Relaxed structures: Ba3Ni on amorphous HfO2

The learned potential PET-MAD made the oxide and the electrode by melting and quenching. DFT then relaxed the atoms toward forces of 0.1 eV/Å.

A periodic stack of oxide and electrode (Ba18Hf42Ni6O84), relaxed in r2SCAN:
150
Lattice="10.5 0 0 0 10.5 0 0 0 25.5042" pbc="T T T"
Hf 6.387 0.268 0.01
O 5.26 3.302 0.147
Hf 1.11 0.197 0.19
O 9.39 0.146 0.35
O 9.35 7.091 0.389
O 3.105 7.224 0.416
O 7.45 9.106 0.53
O 6.84 5.202 0.594
Hf 4.653 5.396 0.555
Hf 1.007 6.982 0.845
Hf 7.37 7.127 1.028
Hf 7.789 3.469 1.233
Hf 3.8 2.386 1.331
O 4.913 0.523 1.41
O 1.792 3.035 1.5
O 2.463 9.781 1.524
O 5.414 7.062 1.689
Hf 4.189 8.775 1.716
O 7.274 1.484 1.758
O 0.54 0.523 2.185
O 4.041 4.363 2.154
O 0.603 5.458 2.222
O 9.492 2.814 2.252
Hf 9.057 0.767 2.596
O 0.194 8.007 2.553
O 8.097 6.772 2.88
O 2.809 7.73 3.028
Hf 0.833 3.597 3.155
O 7.232 4.282 3.224
Hf 5.693 0.904 3.337
Hf 1.338 9.478 3.253
O 3.533 1.828 3.423
O 4.865 9.458 3.482
O 7.52 10.118 3.466
Hf 10.019 6.542 3.81
Hf 4.582 3.673 3.99
O 2.451 4.516 4.282
O 9.889 4.564 4.412
O 10.135 9.979 4.424
O 8.768 1.623 4.477
O 4.93 5.677 4.457
Hf 6.857 6.29 4.469
Hf 3.019 6.513 4.529
O 1.023 2.162 4.643
O 6.206 2.443 4.731
Hf 8.114 3.483 4.913
O 2.519 9.815 4.87
O 1.085 6.764 5.104
O 8.883 7.473 5.215
O 6.353 8.049 5.241
Hf 8.078 9.329 5.229
Hf 2.793 1.259 5.375
Hf 4.706 9.333 5.528
O 7.387 5.076 5.933
Hf 10.104 1.219 5.984
O 3.923 2.872 5.974
O 3.605 7.624 6.119
O 6.496 10.321 6.262
Hf 5.513 1.615 6.499
O 9.443 2.976 6.674
Ba 1.218 4.223 6.691
O 9.133 10.137 6.844
O 1.378 1.069 6.939
Ba 0.891 8.615 6.887
O 3.991 0.236 6.986
Ba 7.849 4.217 8.475
Ba 4.057 6.777 8.719
Ba 7.622 10.289 8.973
Ba 2.921 0.759 9.269
Ni 3.622 8.561 11.227
Ba 0.721 7.849 11.43
Ba 6.141 7.52 12.233
Ba 9.896 1.51 12.926
Ba 2.849 4.436 12.87
Ni 3.011 7.644 13.3
Ba 3.877 0.198 13.414
Ba 9.327 5.394 14.027
Ni 1.363 2.093 14.672
Ni 1.591 6.42 14.681
Ni 0.821 4.227 15.45
Ba 0.894 9.215 15.759
Ba 3.969 6.979 16.426
Ni 1.077 5.939 16.986
Ba 3.062 3.073 17.186
Ba 9.001 5.244 17.937
Ba 9.839 1.67 18.122
Ba 7.161 8.712 18.075
O 1.809 7.641 18.183
O 1.241 10.488 18.643
O 3.778 5.199 18.701
O 4.161 1.448 18.994
O 9.13 7.493 19.186
Hf 0.384 8.718 19.199
Hf 2.05 6.016 19.4
O 1.451 2.553 19.517
O 5.089 7.544 19.562
Hf 5.465 5.435 19.731
O 6.317 3.529 19.802
O 7.889 1.144 19.944
O 9.517 3.635 19.913
Hf 2.473 0.902 19.991
Hf 5.827 1.536 20.218
O 6.203 9.954 20.289
O 7.432 5.694 20.693
O 0.781 7.229 20.704
O 2.435 9.304 20.74
Hf 4.522 8.958 20.835
O 10.02 9.519 20.983
O 2.098 4.809 21.078
Hf 8.02 3.671 21.232
Hf 9.191 6.877 21.204
Hf 0.67 3.336 21.309
O 4.245 0.611 21.391
Hf 8.102 10.097 21.363
O 4.802 5.551 21.598
O 7.616 8.162 21.572
O 1.798 1.55 21.844
O 6.68 2.154 21.996
O 9.698 4.974 22.089
O 9.43 2.34 22.23
Hf 1.141 8.724 22.397
O 5.126 8.252 22.526
Hf 6.516 6.559 22.57
O 4.118 3.173 22.929
Hf 3.098 5.035 22.909
O 2.396 7.091 22.955
O 7.222 4.542 23.149
O 9.939 7.634 23.093
Hf 3.333 1.227 23.215
O 1.456 3.756 23.238
O 8.004 10.262 23.423
O 2.722 9.677 23.474
O 0.073 10.24 23.594
Hf 5.97 2.987 23.729
O 5.265 1.007 24
Hf 9.266 1.423 23.972
Hf 9.079 5.744 24.012
O 4.836 6.14 24.085
Hf 3.829 8.034 24.107
O 7.52 7.146 24.313
Hf 9.172 8.865 24.69
O 0.62 5.793 24.794
O 0.379 1.975 24.925
O 7.515 2.075 24.86
O 2.986 4.603 25.078
O 2.823 1.373 25.189
Hf 1.046 3.852 25.207
O 9.26 4.06 25.313
O 4.98 9.121 25.331
O 0.704 8.708 25.351

A periodic stack of oxide and electrode (Ba18Hf42Ni6O84), relaxed in r2SCAN:
150
Lattice="10.5 0 0 0 10.5 0 0 0 26.2296" pbc="T T T"
Hf 5.495 1.178 0.04
Hf 8.107 4.376 0.035
Hf 0.465 1.466 0.136
Hf 3.15 8.8 0.073
Hf 8.222 9.173 0.248
O 1.962 0.171 0.497
Hf 5.268 6.41 0.475
O 9.726 7.84 0.729
O 4.407 10.205 0.979
O 6.714 8.114 1.134
O 1.329 5.233 1.178
O 6.959 0.335 1.264
O 1.901 2.734 1.331
O 1.649 7.987 1.359
O 6.75 5.189 1.479
O 4.578 2.199 1.628
O 9.346 4.749 1.65
O 4.087 5.03 1.79
O 4.231 7.765 1.781
O 10.09 1.998 1.955
O 9.144 9.867 2.064
Hf 2.895 0.896 2.29
Hf 2.658 6.444 2.366
Hf 0.474 3.834 2.53
Hf 0.03 8.506 2.631
Hf 5.722 9.269 2.555
Hf 8.319 1.145 2.666
O 7.334 2.939 2.652
Hf 5.457 3.704 2.712
O 1.379 10.091 2.975
Hf 8.122 5.298 3.195
O 0.669 6.65 3.362
O 4.107 10.233 3.519
O 2.074 4.617 3.648
O 8.583 7.16 3.668
O 6.933 0.042 3.842
O 2.087 1.839 4.029
O 6.274 5.223 4.05
O 9.573 4.203 4.183
O 5.566 8.088 4.19
O 2.846 7.366 4.299
O 4.664 3.065 4.356
O 9.233 1.246 4.547
O 10.204 9.123 4.619
Hf 0.824 0.316 4.856
Hf 3.833 8.868 5.079
Hf 1.412 5.986 5.173
Hf 2.966 3.336 5.291
Hf 8.907 7.83 5.554
Hf 7.507 0.574 5.677
Hf 5.508 6.209 5.685
Hf 9.907 2.986 5.897
O 3.375 5.341 5.86
O 2.319 9.955 5.891
O 1.086 4.11 6.024
O 10.393 6.76 6.249
O 7.745 2.49 6.412
O 7.295 6.869 6.377
O 0.488 1.452 6.554
O 4.577 7.83 6.645
O 8.238 9.498 6.567
O 5.819 0.611 6.758
O 5.759 4.687 6.967
O 3.69 2.665 7.052
Hf 5.806 2.647 7.322
Ba 2.378 0.709 8.17
Ba 8.133 5.142 8.213
Ba 6.281 8.967 8.285
Ba 3.535 4.966 8.62
Ni 6.308 3.196 9.704
Ba 9.235 1.798 10.443
Ni 7.612 3.94 11.445
Ba 10.038 6.163 11.714
Ba 5.262 1.69 11.849
Ba 5.946 6.258 12.404
Ba 2.15 9.131 12.976
Ba 2.202 3.996 14.003
Ba 8.524 9.467 14.075
Ni 9.053 6.546 14.261
Ba 8.434 3.626 14.512
Ni 0.442 7.766 14.959
Ni 0.331 5.469 15.464
Ba 2.32 0.637 16.513
Ba 2.796 7.118 16.761
Ni 0.454 9.195 16.827
Ba 8.9 6.994 17.33
Ba 8.958 0.934 18.234
Ba 5.573 3.871 18.193
Ba 0.759 3.833 18.758
O 1.506 1.251 18.978
O 2.975 8.424 19.252
Hf 0.98 9.088 19.339
O 0.044 7.335 19.455
O 4.535 0.291 19.907
O 3.527 3.29 19.881
O 7.342 0.363 20.071
O 6.467 8.194 20.156
O 8.368 5.293 20.339
Hf 2.837 1.387 20.42
O 6.683 3.05 20.396
Hf 4.529 8.832 20.377
O 9.862 9.986 20.445
O 4.806 5.955 20.498
O 9.617 2.434 20.559
O 1.513 5.269 20.943
Hf 6.721 6.391 21.065
Hf 5.978 1.331 21.198
Hf 3.409 4.736 21.214
Hf 10.366 6.463 21.226
O 1.831 10.193 21.181
Hf 8.04 9.455 21.302
Hf 8.274 3.601 21.598
Hf 0.009 1.007 21.807
O 8.544 7.456 21.839
O 1.746 2.288 21.944
O 4.154 1.398 22.155
O 6.207 9.996 22.151
O 0.793 7.763 22.31
O 3.887 8.547 22.253
O 6.863 4.965 22.566
O 8.795 0.181 22.743
O 9.608 5.127 22.658
O 6.844 2.296 22.895
O 4.135 4.084 22.888
O 6.263 7.353 22.9
O 9.661 2.479 23.103
Hf 2.047 9.065 23.063
O 1.168 0.328 23.58
Hf 2.884 1.578 23.686
Hf 8.049 6.457 23.802
Hf 5.47 9.011 23.783
Hf 5.761 3.923 24.098
Hf 10.419 4.064 24.208
Hf 8.22 1.573 24.341
O 3.619 10.098 24.342
O 8.059 8.187 24.724
O 1.542 5.212 24.8
O 6.542 0.035 24.864
O 4.351 2.291 24.936
O 1.707 8.181 24.91
O 1.57 2.69 24.953
O 6.784 5.623 25.181
O 9.533 5.71 25.269
O 4.766 7.9 25.348
O 4.545 4.834 25.504
O 9.32 0.386 25.685
O 6.856 2.733 25.722
O 9.597 2.976 25.752
Hf 0.758 6.769 26.024
Hf 2.753 4.249 26.169
